Relaxed structures: P2/c Lu2WO6(001) on Fd-3m Ca2Nb2O7(110)

2 cells of Lu2WO6(001) on 1 of Ca2Nb2O7(110), with [100] along [1-10]; the film is strained by +0.0% and −1.2% in the plane and +0.6% along its normal. The learned potential PET-MAD placed the film on the substrate, for up to three pairs of terminations. DFT then relaxed up to 6 Å on each side of the interface, with the rest of the substrate held and the rest of the film rigid, and the same atoms of each slab alone.

The interface (20 Ca, 32 Lu, 20 Nb, 166 O and 16 W atoms), relaxed in r2SCAN+rVV10:
254
Lattice="7.3645 0 0 0 10.415 0 0 0 56" pbc="T T F"
O 1.492 2.868 7.429
O 5.863 2.868 7.437
Nb 7.36 3.786 7.929
Ca 3.673 4.006 7.985
O 1.39 5.416 8.198
O 5.986 5.421 8.198
O 3.684 6.147 9.386
Ca 1.875 1.319 9.638
Ca 5.483 1.318 9.64
O 3.678 2.783 9.707
O 0.001 3.284 9.739
O 0 7.291 9.661
O 3.681 10.117 9.697
Nb 1.745 6.417 9.753
Nb 5.614 6.416 9.755
O 7.363 0.307 9.907
O 2.253 7.931 10.91
O 5.115 7.932 10.912
O 1.471 5.232 11.146
O 5.891 5.231 11.146
Nb 3.682 9.238 11.291
Ca 0.001 9.172 11.448
Nb 0 3.808 11.629
Ca 3.682 3.805 11.671
O 1.462 2.675 11.941
O 5.9 2.676 11.939
O 2.259 0.065 11.966
O 5.102 0.066 11.969
O 0 0.596 13.373
Nb 1.841 1.302 13.373
Nb 5.523 1.302 13.373
O 3.682 2.008 13.373
O 0 4.612 13.373
O 3.682 5.207 13.373
Ca 1.841 6.509 13.373
Ca 5.523 6.509 13.373
O 0 7.811 13.373
O 3.682 8.407 13.373
O 2.262 0 14.793
O 5.102 0 14.793
O 1.42 2.604 14.793
O 5.945 2.604 14.793
Nb 0 3.906 15.214
Ca 3.682 3.906 15.214
Ca 0 9.113 15.214
Nb 3.682 9.113 15.214
O 1.42 5.207 15.636
O 5.945 5.207 15.636
O 2.262 7.811 15.636
O 5.102 7.811 15.636
O 0 0 17.056
Ca 1.841 1.302 17.056
Ca 5.523 1.302 17.056
O 3.682 2.604 17.056
O 0 3.2 17.056
O 3.682 5.803 17.056
Nb 1.841 6.509 17.056
Nb 5.523 6.509 17.056
O 0 7.215 17.056
O 3.682 9.819 17.056
O 1.42 5.207 18.475
O 5.945 5.207 18.475
O 2.262 7.811 18.475
O 5.102 7.811 18.475
Nb 0 3.906 18.897
Ca 3.682 3.906 18.897
Ca 0 9.113 18.897
Nb 3.682 9.113 18.897
O 2.262 0 19.318
O 5.102 0 19.318
O 1.42 2.604 19.318
O 5.945 2.604 19.318
Ca 5.503 6.603 20.646
O 0.011 0.627 20.708
Nb 5.568 1.236 20.698
Nb 1.913 1.272 20.692
O 3.69 2.044 20.71
O 7.34 4.644 20.747
O 3.693 5.263 20.684
Ca 1.894 6.631 20.679
O 3.693 8.474 20.725
O 0.002 7.862 20.767
O 2.241 0.037 22.128
O 5.1 0.043 22.13
O 1.444 2.638 22.134
O 5.904 2.639 22.162
Ca 3.676 3.822 22.389
Nb 0.012 3.763 22.522
Ca 0.021 9.203 22.676
Nb 3.658 9.3 22.841
O 1.553 5.253 22.862
O 5.818 5.238 22.974
O 2.28 7.919 23.134
O 5.134 7.955 23.206
O 7.353 0.374 24.132
Nb 1.786 6.401 24.256
Nb 5.592 6.474 24.286
Ca 5.474 1.413 24.354
O 3.598 2.849 24.366
O 0.064 3.466 24.378
O 0.036 7.225 24.427
O 3.66 10.146 24.424
Ca 1.821 1.393 24.563
O 3.698 6.233 24.768
O 1.415 5.236 25.736
O 5.97 5.632 26.082
Ca 3.554 4.058 26.186
O 5.881 2.734 26.272
Nb 7.256 4.068 26.348
O 1.529 2.736 26.808
O 3.01 0.433 27.851
O 0.624 6.733 27.909
O 6.548 9.141 28.015
O 3.178 5.5 28.052
Lu 5.775 7.337 28.127
O 6.966 4.048 28.179
Lu 5.741 2.118 28.317
O 3.631 8.02 28.269
W 2.049 1.808 28.437
O 3.732 2.883 28.351
O 0.292 1.201 28.459
W 2.192 6.887 28.705
O 5.245 0.639 29.775
O 5.421 5.823 29.756
Lu 7.304 9.867 29.796
O 1.684 3.187 29.852
O 1.654 8.355 29.874
Lu 3.671 9.602 29.867
Lu 3.736 4.335 29.982
O 2.117 0.673 30.156
Lu 7.345 4.608 30.224
O 5.735 3.124 30.286
O 2.035 5.842 30.273
O 5.723 8.294 30.251
O 7.072 1.125 31.466
O 7.12 6.361 31.548
W 5.352 6.93 31.519
W 5.329 1.665 31.552
O 3.716 2.856 31.62
O 3.705 8.073 31.58
Lu 1.732 1.996 31.824
O 4.243 5.48 31.931
Lu 1.703 7.325 31.924
O 4.199 0.262 31.975
O 0.361 3.719 32.19
O 0.351 8.981 32.196
O 5.553 2.271 33.289
O 5.553 7.478 33.289
O 1.663 0.537 33.455
O 1.663 5.745 33.455
Lu 4.219 4.003 33.578
Lu 4.219 9.211 33.578
O 2.229 3.172 33.83
O 2.229 8.38 33.83
W 0.572 4.33 33.931
O 6.216 4.952 33.933
W 0.572 9.537 33.931
O 6.216 10.16 33.933
O 3.875 0.239 35.176
O 0.208 2.955 35.232
O 3.875 5.446 35.176
O 0.208 8.163 35.232
Lu 5.948 1.384 35.437
Lu 2.26 1.668 35.424
Lu 5.948 6.591 35.437
Lu 2.26 6.875 35.424
O 4.33 2.932 35.629
O 4.33 8.139 35.629
O 0.637 0.243 35.681
O 0.637 5.45 35.681
W 3.91 4.352 36.909
O 5.66 4.865 36.901
W 3.91 9.56 36.909
O 5.66 10.072 36.901
O 2.3 3.194 37.015
O 2.3 8.402 37.015
Lu 0.286 3.999 37.278
Lu 0.286 9.206 37.278
O 2.789 0.558 37.383
O 2.789 5.766 37.383
O 6.344 2.222 37.562
O 6.344 7.429 37.562
O 4.132 3.83 38.687
O 4.132 9.037 38.687
O 0.32 0.28 38.867
O 0.32 5.487 38.867
Lu 2.823 2.049 38.976
Lu 2.823 7.257 38.976
O 0.809 2.85 39.239
O 0.809 8.058 39.239
W 6.565 1.696 39.341
W 6.565 6.904 39.341
O 4.814 1.189 39.351
O 4.814 6.396 39.351
O 2.472 0.597 40.567
O 6.143 3.12 40.622
O 2.472 5.804 40.567
O 6.143 8.327 40.622
Lu 0.847 4.382 40.826
Lu 4.522 4.663 40.813
Lu 0.847 9.589 40.826
Lu 4.522 9.87 40.813
O 2.902 3.094 41.015
O 2.902 8.301 41.015
O 6.596 0.602 41.071
O 6.596 5.81 41.071
O 4.257 1.095 42.317
W 2.537 1.719 42.319
O 4.257 6.303 42.317
W 2.537 6.926 42.319
O 0.877 2.874 42.418
O 0.877 8.082 42.418
Lu 6.25 2.046 42.67
Lu 6.25 7.253 42.67
O 1.446 0.303 42.788
O 1.446 5.51 42.788
O 4.911 3.772 42.963
O 4.911 8.98 42.963
O 2.744 2.284 44.06
O 2.744 7.492 44.06
O 6.267 0.568 44.324
O 6.267 5.776 44.324
Lu 1.391 3.978 44.382
Lu 1.391 9.185 44.382
O 6.747 3.19 44.67
W 5.134 4.363 44.719
O 3.378 4.903 44.75
O 6.747 8.398 44.67
W 5.134 9.57 44.719
O 3.378 10.11 44.75
O 4.73 2.926 45.981
O 4.73 8.134 45.981
O 1.087 0.211 46.088
O 1.087 5.419 46.088
Lu 3.146 1.43 46.276
Lu 3.146 6.638 46.276
Lu 6.716 1.697 46.392
O 1.397 2.906 46.411
Lu 6.716 6.904 46.392
O 1.397 8.113 46.411
O 5.139 0.126 46.499
O 5.139 5.333 46.499
W 0.873 4.371 47.674
W 0.873 9.579 47.674
O 6.76 3.264 48.04
Lu 4.576 3.763 48.049
O 6.76 8.472 48.04
Lu 4.576 8.97 48.049
O 3.814 1.914 48.166
O 3.814 7.121 48.166
O 7.345 0.575 48.297
O 7.345 5.783 48.297
O 2.442 4.422 48.505
O 2.442 9.63 48.505

The strained slab of P2/c Lu2WO6(001) alone (32 Lu, 96 O and 16 W atoms), relaxed in r2SCAN+rVV10:
144
Lattice="7.3645 0 0 0 10.415 0 0 0 34.56" pbc="T T F"
O 0.62 1.583 7.017
O 0.62 6.791 7.017
O 3.094 0.254 7.177
O 3.094 5.461 7.177
O 6.656 4.096 7.284
O 6.656 9.304 7.284
Lu 5.869 2.285 7.395
O 3.703 2.778 7.449
Lu 5.869 7.492 7.395
O 3.703 7.986 7.449
W 2.214 1.671 7.804
W 2.214 6.878 7.804
O 5.329 0.702 8.92
O 5.329 5.91 8.92
O 1.692 3.155 9.044
Lu 3.746 4.352 9.05
O 1.692 8.362 9.044
Lu 3.746 9.559 9.05
Lu 7.316 4.619 9.154
Lu 7.316 9.827 9.154
O 2.036 0.637 9.389
O 5.729 3.136 9.438
O 2.036 5.845 9.389
O 5.729 8.344 9.438
O 7.097 1.162 10.644
O 7.097 6.37 10.644
W 5.327 1.689 10.688
O 3.712 2.846 10.749
W 5.327 6.896 10.688
O 3.712 8.054 10.749
O 4.223 0.247 11.091
Lu 1.697 2.087 11.051
O 4.223 5.454 11.091
Lu 1.697 7.295 11.051
O 0.347 3.769 11.344
O 0.347 8.976 11.344
O 5.547 2.273 12.444
O 5.547 7.481 12.444
O 1.657 0.54 12.61
O 1.657 5.747 12.61
Lu 4.213 4.006 12.733
Lu 4.213 9.213 12.733
O 2.223 3.175 12.985
O 2.223 8.382 12.985
W 0.566 4.332 13.086
O 6.21 4.955 13.088
W 0.566 9.54 13.086
O 6.21 10.162 13.088
O 3.869 0.241 14.331
O 3.869 5.449 14.331
O 0.201 2.958 14.387
O 0.201 8.165 14.387
Lu 5.942 1.387 14.592
Lu 2.254 1.67 14.579
Lu 5.942 6.594 14.592
Lu 2.254 6.878 14.579
O 0.631 0.245 14.836
O 4.324 2.935 14.783
O 0.631 5.453 14.836
O 4.324 8.142 14.783
W 3.903 4.355 16.064
O 5.654 4.867 16.056
W 3.903 9.562 16.064
O 5.654 10.075 16.056
O 2.294 3.197 16.17
O 2.294 8.404 16.17
Lu 0.28 4.001 16.432
Lu 0.28 9.209 16.432
O 2.783 0.561 16.537
O 2.783 5.768 16.537
O 6.338 2.224 16.717
O 6.338 7.431 16.717
O 4.125 3.833 17.842
O 4.125 9.04 17.842
O 0.314 0.282 18.022
O 0.314 5.49 18.022
Lu 2.817 2.052 18.131
Lu 2.817 7.259 18.131
O 0.803 2.853 18.394
O 0.803 8.06 18.394
O 4.808 1.191 18.506
W 6.559 1.699 18.496
O 4.808 6.399 18.506
W 6.559 6.906 18.496
O 2.466 0.599 19.722
O 2.466 5.807 19.722
O 6.137 3.122 19.777
O 6.137 8.33 19.777
Lu 0.841 4.384 19.981
Lu 4.516 4.665 19.968
Lu 0.841 9.592 19.981
Lu 4.516 9.873 19.968
O 6.59 0.605 20.226
O 2.896 3.096 20.169
O 6.59 5.812 20.226
O 2.896 8.304 20.169
O 4.251 1.098 21.472
W 2.53 1.721 21.474
O 4.251 6.306 21.472
W 2.53 6.928 21.474
O 0.871 2.877 21.573
O 0.871 8.084 21.573
Lu 6.244 2.049 21.825
Lu 6.244 7.256 21.825
O 1.44 0.305 21.943
O 1.44 5.513 21.943
O 4.904 3.775 22.118
O 4.904 8.982 22.118
O 2.737 2.287 23.215
O 2.737 7.494 23.215
O 6.261 0.571 23.479
Lu 1.385 3.98 23.537
O 6.261 5.778 23.479
Lu 1.385 9.188 23.537
O 6.741 3.193 23.825
O 6.741 8.4 23.825
W 5.128 4.365 23.874
O 3.372 4.905 23.904
W 5.128 9.573 23.874
O 3.372 10.113 23.904
O 4.724 2.929 25.136
O 4.724 8.136 25.136
O 1.081 0.214 25.243
O 1.081 5.421 25.243
Lu 3.14 1.433 25.43
Lu 3.14 6.64 25.43
Lu 6.71 1.7 25.546
Lu 6.71 6.907 25.546
O 1.391 2.908 25.566
O 1.391 8.116 25.566
O 5.133 0.128 25.654
O 5.133 5.336 25.654
W 0.867 4.374 26.829
W 0.867 9.581 26.829
O 6.754 3.267 27.195
Lu 4.57 3.765 27.204
O 6.754 8.474 27.195
Lu 4.57 8.973 27.204
O 3.808 1.916 27.321
O 3.808 7.124 27.321
O 7.338 0.578 27.452
O 7.338 5.785 27.452
O 2.435 4.425 27.66
O 2.435 9.632 27.66
